Relaxed structures from a DFT study of MoCl5 adsorbed on bare NiSi(010), in the setting Pnma, whose b is the shortest axis

They can include metastable forms and reference structures, such as a clean host or a free molecule. Learned potentials proposed many of the starting structures, and made any amorphous part.

A slab (Cl5MoNi40Si40, net moment 2 μB), relaxed in r2SCAN+rVV10 with the first 32 atoms held:
86
Lattice="10.1792 0 0 0 11.0949 0 0 0 28" pbc="T T F"
Si 4.181 0.468 5
Si 9.271 0.468 5
Si 1.636 2.305 5
Si 6.726 2.305 5
Ni 5.048 3.819 5
Ni 10.138 3.819 5
Ni 2.503 4.502 5
Ni 7.593 4.502 5
Si 4.181 6.016 5
Si 9.271 6.016 5
Si 1.636 7.853 5
Si 6.726 7.853 5
Ni 5.048 9.367 5
Ni 10.138 9.367 5
Ni 2.503 10.049 5
Ni 7.593 10.049 5
Ni 2.586 1.046 6.674
Ni 7.676 1.046 6.674
Ni 0.041 1.728 6.674
Ni 5.131 1.728 6.674
Si 3.453 3.242 6.674
Si 8.543 3.242 6.674
Si 0.908 5.079 6.674
Si 5.998 5.079 6.674
Ni 2.586 6.593 6.674
Ni 7.676 6.593 6.674
Ni 0.041 7.276 6.674
Ni 5.131 7.276 6.674
Si 3.453 8.79 6.674
Si 8.543 8.79 6.674
Si 0.908 10.627 6.674
Si 5.998 10.627 6.674
Si 4.181 5.822 8.174
Si 9.252 5.83 8.185
Si 6.721 8.037 8.183
Si 1.633 8.051 8.171
Ni 2.485 10.161 8.344
Si 4.171 0.574 8.425
Si 9.282 0.573 8.419
Si 1.631 2.207 8.411
Si 6.709 2.211 8.395
Ni 5.028 3.717 8.354
Ni 10.12 3.712 8.377
Ni 2.47 4.391 8.378
Ni 7.542 4.379 8.406
Ni 5.003 9.479 8.367
Ni 10.113 9.489 8.397
Ni 7.585 10.154 8.374
Ni 2.582 6.63 9.56
Ni 7.64 6.596 9.6
Ni 0.04 7.259 9.583
Ni 5.106 7.256 9.563
Si 0.881 5.181 9.883
Si 3.392 8.741 9.939
Si 8.504 8.677 9.898
Si 5.903 5.137 9.97
Ni 2.592 1.138 10.213
Ni 7.647 1.085 10.176
Ni 5.114 1.699 10.212
Si 8.585 3.268 10.197
Si 3.546 3.365 10.219
Si 1.125 10.5 10.248
Si 6.013 10.572 10.163
Ni 0.041 1.667 10.252
Ni 7.572 4.894 11.457
Ni 2.453 4.989 11.466
Si 4.246 6.481 11.52
Ni 5.057 8.921 11.454
Ni 10.123 8.899 11.476
Si 9.259 11.058 11.474
Si 1.585 2.766 11.629
Ni 10.066 4.228 11.578
Si 9.325 6.441 11.558
Si 1.726 7.411 11.557
Si 6.826 7.441 11.576
Ni 7.527 9.681 11.575
Si 4.196 0.085 11.699
Si 6.666 2.7 11.675
Ni 4.965 4.223 11.805
Ni 2.528 9.606 11.792
Cl 6.798 1.609 13.605
Mo 4.256 1.634 13.699
Cl 1.829 2.181 13.737
Cl 3.13 10.351 13.935
Cl 4.621 3.991 14.021
Cl 4.408 1.297 15.968

A slab (Cl5MoNi40Si40, net moment 2.1 μB), relaxed in r2SCAN+rVV10 with the first 32 atoms held:
86
Lattice="10.1792 0 0 0 11.0949 0 0 0 28" pbc="T T F"
Si 4.181 0.468 5
Si 9.271 0.468 5
Si 1.636 2.305 5
Si 6.726 2.305 5
Ni 5.048 3.819 5
Ni 10.138 3.819 5
Ni 2.503 4.502 5
Ni 7.593 4.502 5
Si 4.181 6.016 5
Si 9.271 6.016 5
Si 1.636 7.853 5
Si 6.726 7.853 5
Ni 5.048 9.367 5
Ni 10.138 9.367 5
Ni 2.503 10.049 5
Ni 7.593 10.049 5
Ni 2.586 1.046 6.674
Ni 7.676 1.046 6.674
Ni 0.041 1.728 6.674
Ni 5.131 1.728 6.674
Si 3.453 3.242 6.674
Si 8.543 3.242 6.674
Si 0.908 5.079 6.674
Si 5.998 5.079 6.674
Ni 2.586 6.593 6.674
Ni 7.676 6.593 6.674
Ni 0.041 7.276 6.674
Ni 5.131 7.276 6.674
Si 3.453 8.79 6.674
Si 8.543 8.79 6.674
Si 0.908 10.627 6.674
Si 5.998 10.627 6.674
Si 4.141 5.834 8.18
Si 9.281 5.82 8.187
Si 1.659 7.998 8.208
Si 6.724 8.053 8.165
Si 9.251 0.546 8.377
Si 4.152 0.582 8.411
Si 1.644 2.206 8.415
Si 6.722 2.213 8.419
Ni 5.021 3.729 8.381
Ni 10.125 3.717 8.375
Ni 2.443 4.398 8.373
Ni 7.569 4.391 8.393
Ni 5.007 9.503 8.389
Ni 10.117 9.463 8.364
Ni 2.487 10.136 8.376
Ni 7.563 10.164 8.381
Ni 5.123 7.27 9.534
Ni 7.673 6.626 9.58
Ni 0.047 7.246 9.571
Ni 2.571 6.578 9.704
Si 5.958 5.193 9.891
Si 3.415 8.702 9.918
Si 8.524 8.714 9.882
Si 0.878 5.116 10.032
Ni 0.017 1.639 10.128
Ni 2.564 1.091 10.248
Ni 5.082 1.729 10.179
Si 3.412 3.359 10.235
Si 0.941 10.567 10.184
Si 6.02 10.622 10.199
Ni 7.659 1.135 10.262
Si 8.757 3.391 10.255
Ni 5.031 8.929 11.448
Si 6.688 2.827 11.484
Ni 7.568 4.991 11.471
Si 4.314 6.488 11.517
Si 9.305 6.574 11.526
Ni 10.101 8.938 11.472
Si 1.506 2.676 11.62
Ni 4.971 4.229 11.587
Si 1.71 7.484 11.627
Si 6.819 7.478 11.555
Ni 2.445 9.702 11.603
Ni 7.546 9.708 11.572
Si 4.159 0.083 11.716
Si 9.243 0.099 11.671
Ni 2.463 5.102 11.787
Ni 10.073 4.381 11.903
Cl 4.694 0.733 13.619
Cl 9.683 0.843 13.698
Mo 1.116 2.869 13.995
Cl 9.455 4.283 14.085
Cl 2.769 4.594 14.083
Cl 2.031 1.646 15.683

A slab (Cl5MoNi40Si40, net moment 1.8 μB), relaxed in rev-vdW-DF2 with the first 32 atoms held:
86
Lattice="10.2708 0 0 0 11.1947 0 0 0 28.252" pbc="T T F"
Si 4.219 0.472 5.045
Si 9.354 0.472 5.045
Si 1.651 2.326 5.045
Si 6.787 2.326 5.045
Ni 5.093 3.853 5.045
Ni 10.229 3.853 5.045
Ni 2.526 4.543 5.045
Ni 7.661 4.543 5.045
Si 4.219 6.07 5.045
Si 9.354 6.07 5.045
Si 1.651 7.924 5.045
Si 6.787 7.924 5.045
Ni 5.093 9.451 5.045
Ni 10.229 9.451 5.045
Ni 2.526 10.139 5.045
Ni 7.661 10.139 5.045
Ni 2.609 1.055 6.734
Ni 7.745 1.055 6.734
Ni 0.041 1.744 6.734
Ni 5.177 1.744 6.734
Si 3.484 3.271 6.734
Si 8.62 3.271 6.734
Si 0.916 5.125 6.734
Si 6.052 5.125 6.734
Ni 2.609 6.652 6.734
Ni 7.745 6.652 6.734
Ni 0.041 7.341 6.734
Ni 5.177 7.341 6.734
Si 3.484 8.869 6.734
Si 8.62 8.869 6.734
Si 0.916 10.723 6.734
Si 6.052 10.723 6.734
Si 4.208 5.902 8.259
Si 9.333 5.909 8.274
Si 1.646 8.076 8.28
Si 6.769 8.086 8.27
Ni 5.075 3.763 8.427
Ni 10.217 3.761 8.44
Ni 2.488 4.449 8.401
Ni 2.502 10.225 8.438
Ni 7.641 10.232 8.448
Si 4.173 0.571 8.474
Si 9.324 0.552 8.458
Si 1.658 2.224 8.506
Si 6.772 2.224 8.496
Ni 7.614 4.437 8.451
Ni 5.046 9.569 8.461
Ni 10.207 9.555 8.455
Ni 2.617 6.667 9.732
Ni 7.712 6.663 9.737
Ni 0.045 7.305 9.727
Ni 5.151 7.323 9.685
Si 0.921 5.191 9.997
Si 8.603 8.775 9.978
Si 5.971 5.18 10.051
Si 3.428 8.829 10.062
Ni 0.025 1.69 10.203
Ni 5.147 1.71 10.241
Si 8.698 3.334 10.241
Si 3.496 3.375 10.228
Si 1.014 10.635 10.295
Si 6.1 10.682 10.251
Ni 2.607 1.124 10.391
Ni 7.727 1.123 10.357
Ni 7.649 4.927 11.58
Ni 5.113 9.034 11.564
Ni 10.183 9.039 11.585
Si 6.714 2.786 11.673
Ni 10.176 4.227 11.697
Ni 2.464 5.012 11.687
Si 4.322 6.505 11.657
Si 9.437 6.46 11.727
Si 1.706 7.529 11.664
Si 6.945 7.605 11.71
Ni 7.644 9.839 11.671
Si 4.24 0.068 11.771
Si 9.37 0.114 11.752
Si 1.556 2.682 11.771
Ni 4.954 4.2 11.817
Ni 2.478 9.786 11.899
Mo 2.417 1.157 13.61
Cl 3.506 3.581 13.615
Cl 10.071 1.005 13.681
Cl 4.862 0.685 13.819
Cl 2.083 10.025 14.115
Cl 2.231 1.676 15.857

A slab (Cl5MoNi40Si40, net moment 2.3 μB), relaxed in vdW-DF2 with the first 32 atoms held:
86
Lattice="10.5823 0 0 0 11.5342 0 0 0 29.1088" pbc="T T F"
Si 4.347 0.486 5.198
Si 9.638 0.486 5.198
Si 1.701 2.396 5.198
Si 6.992 2.396 5.198
Ni 5.248 3.97 5.198
Ni 10.54 3.97 5.198
Ni 2.602 4.68 5.198
Ni 7.894 4.68 5.198
Si 4.347 6.254 5.198
Si 9.638 6.254 5.198
Si 1.701 8.164 5.198
Si 6.992 8.164 5.198
Ni 5.248 9.738 5.198
Ni 10.54 9.738 5.198
Ni 2.602 10.447 5.198
Ni 7.894 10.447 5.198
Ni 2.688 1.087 6.938
Ni 7.98 1.087 6.938
Ni 0.043 1.796 6.938
Ni 5.334 1.796 6.938
Si 3.59 3.37 6.938
Si 8.881 3.37 6.938
Si 0.944 5.28 6.938
Si 6.236 5.28 6.938
Ni 2.688 6.854 6.938
Ni 7.98 6.854 6.938
Ni 0.043 7.564 6.938
Ni 5.334 7.564 6.938
Si 3.59 9.138 6.938
Si 8.881 9.138 6.938
Si 0.944 11.048 6.938
Si 6.236 11.048 6.938
Si 4.303 0.502 8.645
Si 4.307 6.161 8.581
Si 9.599 6.174 8.586
Si 1.67 8.246 8.586
Si 6.968 8.242 8.595
Ni 2.601 10.462 8.643
Ni 7.919 10.467 8.649
Si 9.641 0.526 8.711
Si 1.675 2.374 8.687
Si 6.966 2.387 8.662
Ni 5.252 3.961 8.656
Ni 10.548 3.952 8.655
Ni 2.602 4.611 8.675
Ni 7.887 4.606 8.698
Ni 5.235 9.817 8.696
Ni 10.547 9.819 8.704
Ni 2.638 6.911 10.226
Ni 7.942 6.88 10.243
Ni 0.016 7.514 10.223
Ni 5.276 7.525 10.155
Si 0.95 5.333 10.319
Si 8.874 9.036 10.297
Ni 5.31 1.744 10.411
Si 6.192 5.33 10.394
Si 3.506 9.098 10.378
Si 6.306 11.088 10.42
Ni 2.716 1.178 10.482
Ni 7.973 1.161 10.471
Si 9.002 3.334 10.453
Si 3.665 3.386 10.497
Si 1.075 11.07 10.477
Ni 0.077 1.698 10.596
Ni 7.939 4.804 11.845
Ni 5.266 9.562 11.762
Ni 10.473 9.689 11.816
Si 6.943 2.733 11.909
Ni 10.569 4.104 11.944
Ni 2.568 4.821 11.873
Ni 7.847 10.251 11.879
Si 4.379 0.15 11.981
Si 4.317 6.394 11.961
Si 1.592 8.092 12.044
Si 9.738 6.267 12.087
Si 7.009 8.079 12.068
Si 9.498 0.294 12.162
Si 1.737 2.6 12.217
Ni 5.196 4.215 12.165
Ni 2.538 10.257 12.155
Cl 5.091 0.744 14.057
Cl 9.21 1.037 14.142
Mo 2.806 1.946 14.406
Cl 1.924 11.162 14.387
Cl 4.328 3.922 14.502
Cl 1.22 2.867 15.835

A slab (Cl5MoNi40Si40, net moment 2.4 μB), relaxed in rev-vdW-DF2 with the first 32 atoms held:
86
Lattice="10.2708 0 0 0 11.1947 0 0 0 28.252" pbc="T T F"
Si 4.219 0.472 5.045
Si 9.354 0.472 5.045
Si 1.651 2.326 5.045
Si 6.787 2.326 5.045
Ni 5.093 3.853 5.045
Ni 10.229 3.853 5.045
Ni 2.526 4.543 5.045
Ni 7.661 4.543 5.045
Si 4.219 6.07 5.045
Si 9.354 6.07 5.045
Si 1.651 7.924 5.045
Si 6.787 7.924 5.045
Ni 5.093 9.451 5.045
Ni 10.229 9.451 5.045
Ni 2.526 10.139 5.045
Ni 7.661 10.139 5.045
Ni 2.609 1.055 6.734
Ni 7.745 1.055 6.734
Ni 0.041 1.744 6.734
Ni 5.177 1.744 6.734
Si 3.484 3.271 6.734
Si 8.62 3.271 6.734
Si 0.916 5.125 6.734
Si 6.052 5.125 6.734
Ni 2.609 6.652 6.734
Ni 7.745 6.652 6.734
Ni 0.041 7.341 6.734
Ni 5.177 7.341 6.734
Si 3.484 8.869 6.734
Si 8.62 8.869 6.734
Si 0.916 10.723 6.734
Si 6.052 10.723 6.734
Si 4.207 5.888 8.254
Si 9.368 5.946 8.294
Si 1.613 8.076 8.276
Si 6.778 8.099 8.276
Si 9.332 0.535 8.432
Si 6.748 2.273 8.425
Ni 10.225 3.782 8.419
Ni 7.636 4.468 8.418
Ni 10.168 9.531 8.419
Ni 2.507 10.223 8.445
Si 4.201 0.567 8.508
Si 1.642 2.202 8.501
Ni 5.052 3.748 8.455
Ni 2.497 4.398 8.479
Ni 5.072 9.569 8.485
Ni 7.63 10.224 8.451
Ni 2.61 6.648 9.681
Ni 7.745 6.692 9.7
Ni 5.17 7.3 9.71
Ni 0.029 7.353 9.818
Si 0.882 5.205 10.001
Si 6.044 5.192 9.972
Si 3.467 8.78 9.993
Si 8.582 8.835 10.126
Ni 7.7 1.156 10.156
Ni 0.003 1.715 10.179
Si 8.668 3.363 10.228
Ni 5.177 1.643 10.344
Si 3.526 3.25 10.298
Si 0.945 10.581 10.268
Ni 2.572 1.054 10.371
Si 6.213 10.605 10.386
Si 9.219 0.074 11.505
Ni 2.491 4.871 11.573
Ni 7.628 4.989 11.59
Ni 5.069 9.008 11.595
Ni 5.074 4.156 11.675
Ni 10.147 4.224 11.701
Si 4.305 6.371 11.678
Si 6.816 7.432 11.671
Si 1.819 7.485 11.658
Ni 2.47 9.736 11.71
Si 4.169 0.055 11.84
Si 1.481 2.629 11.783
Si 6.825 2.711 11.751
Si 9.437 6.46 11.777
Ni 10.232 8.925 11.834
Ni 7.634 9.614 12.048
Mo 9.258 0.09 13.837
Cl 4.408 0.733 13.809
Cl 7.676 2.043 13.78
Cl 0.88 1.703 13.908
Cl 0.58 9.515 14.106
Cl 7.439 9.837 14.336

A slab (Cl5MoNi40Si40, net moment 2.2 μB), relaxed in vdW-DF2 with the first 32 atoms held:
86
Lattice="10.5823 0 0 0 11.5342 0 0 0 29.1088" pbc="T T F"
Si 4.347 0.486 5.198
Si 9.638 0.486 5.198
Si 1.701 2.396 5.198
Si 6.992 2.396 5.198
Ni 5.248 3.97 5.198
Ni 10.54 3.97 5.198
Ni 2.602 4.68 5.198
Ni 7.894 4.68 5.198
Si 4.347 6.254 5.198
Si 9.638 6.254 5.198
Si 1.701 8.164 5.198
Si 6.992 8.164 5.198
Ni 5.248 9.738 5.198
Ni 10.54 9.738 5.198
Ni 2.602 10.447 5.198
Ni 7.894 10.447 5.198
Ni 2.688 1.087 6.938
Ni 7.98 1.087 6.938
Ni 0.043 1.796 6.938
Ni 5.334 1.796 6.938
Si 3.59 3.37 6.938
Si 8.881 3.37 6.938
Si 0.944 5.28 6.938
Si 6.236 5.28 6.938
Ni 2.688 6.854 6.938
Ni 7.98 6.854 6.938
Ni 0.043 7.564 6.938
Ni 5.334 7.564 6.938
Si 3.59 9.138 6.938
Si 8.881 9.138 6.938
Si 0.944 11.048 6.938
Si 6.236 11.048 6.938
Si 9.611 0.478 8.629
Si 6.953 2.401 8.636
Si 4.314 6.173 8.579
Si 9.622 6.217 8.63
Si 1.634 8.223 8.604
Si 6.973 8.248 8.601
Si 4.315 0.5 8.694
Si 1.695 2.357 8.703
Ni 5.246 3.953 8.659
Ni 10.56 3.975 8.651
Ni 2.607 4.592 8.698
Ni 7.896 4.636 8.671
Ni 5.261 9.805 8.71
Ni 10.517 9.791 8.666
Ni 2.604 10.445 8.669
Ni 7.898 10.45 8.659
Ni 2.661 6.866 10.219
Ni 7.955 6.925 10.233
Ni 5.288 7.511 10.23
Si 0.934 5.36 10.333
Si 6.224 5.363 10.309
Si 3.588 9.051 10.301
Ni 7.946 1.163 10.385
Ni 0.02 1.739 10.379
Si 3.657 3.274 10.434
Si 8.924 3.339 10.402
Ni 0.002 7.56 10.352
Ni 5.342 1.671 10.526
Si 8.883 9.139 10.472
Si 0.948 11.036 10.467
Si 6.385 11.023 10.514
Ni 2.664 1.12 10.586
Ni 2.569 4.667 11.843
Ni 7.883 4.809 11.791
Ni 5.206 9.638 11.832
Si 9.535 0.267 11.868
Ni 5.238 4.085 11.894
Ni 10.494 4.102 11.879
Ni 2.595 10.293 11.88
Si 4.307 6.213 12.045
Si 6.884 8.037 12.002
Si 1.774 8.143 12.004
Si 1.553 2.542 12.119
Si 7.037 2.663 12.053
Si 9.65 6.252 12.095
Ni 10.558 9.675 12.112
Si 4.298 0.262 12.17
Ni 7.828 10.17 12.264
Mo 9.51 0.119 14.241
Cl 4.502 1 14.152
Cl 7.955 2.184 14.208
Cl 0.977 1.635 14.349
Cl 0.283 9.706 14.75
Cl 7.483 10.367 14.662
